Relaxed surfaces of RbHf3TiN5 (R3m)

Miller indices refer to the conventional cell with roughly a = 3.2 Å, c = 43.0 Å. A slab's termination, or an adsorbate's site, needn't be the most stable one. Unless it was free, the lattice is the bulk crystal's, which may come from another functional.

A (0001) slab (6 Hf, 10 N, 2 Rb and 2 Ti atoms), relaxed in r2SCAN with the first 10 atoms held:
20
Lattice="3.2104 0 0 0 5.5606 0 0 0 30.2658" pbc="T T F"
N 0 0 12.702
N 1.605 2.78 12.702
Hf 0 1.854 14.051
Hf 1.605 4.634 14.051
N 1.605 0.927 15.276
N 0 3.707 15.276
Ti 0 0 16.432
Ti 1.605 2.78 16.432
N 0 1.854 17.664
N 1.605 4.634 17.664
Rb 0 0.068 8.089
N 0 1.833 10.319
N 1.605 4.654 10.277
Hf 0 3.696 11.188
Hf 1.605 0.935 11.262
Hf 1.605 0.917 19.075
Hf 0 3.719 19.155
N 0 0.021 20.036
N 1.605 2.758 20.079
Rb 0 1.782 22.212

A (1 0 -1 10) slab (15 Hf, 25 N, 5 Rb and 5 Ti atoms), relaxed in r2SCAN with the first 12 atoms held:
50
Lattice="3.2104 0 0 0 17.0957 0 0 0 26.1757" pbc="T T F"
N 1.605 5.663 11.217
N 0 12.032 12.623
Hf 1.605 13.35 12.875
N 0 15.063 12.873
Hf 1.605 16.699 12.921
N 0 1.135 13.035
Rb 1.605 9.562 13.113
Ti 1.605 2.608 13.188
N 0 4.146 13.298
Hf 1.605 5.824 13.319
N 0 7.17 13.553
N 1.605 13.539 14.959
Rb 1.605 6.474 7.68
N 0 9.109 7.87
Hf 1.605 10.305 8.155
N 0 12.212 8.259
Hf 1.605 13.704 8.428
N 0 15.243 8.412
N 0 1.125 8.671
Hf 1.605 2.702 8.843
N 0 4.074 8.828
Ti 1.605 16.759 8.762
N 1.605 10.489 10.236
Hf 0 11.781 10.529
N 1.605 13.55 10.526
Rb 0 7.979 10.559
Hf 0 15.215 10.655
N 1.605 16.736 10.783
Ti 0 1.057 10.883
N 1.605 2.651 10.926
Hf 0 4.383 10.946
Hf 0 1.116 15.23
N 1.605 2.63 15.318
Hf 0 14.801 15.274
N 1.605 16.545 15.27
Ti 0 4.052 15.424
N 1.605 5.653 15.595
Hf 0 7.402 15.629
Rb 0 11.184 15.68
N 1.605 8.72 15.935
Hf 1.605 2.589 17.442
N 0 15.129 17.369
Hf 1.605 16.487 17.385
Ti 1.605 5.542 17.545
N 0 0.993 17.562
N 0 4.082 17.644
N 0 6.944 17.809
Hf 1.605 8.797 18.013
N 0 10.013 18.348
Rb 1.605 12.492 18.686
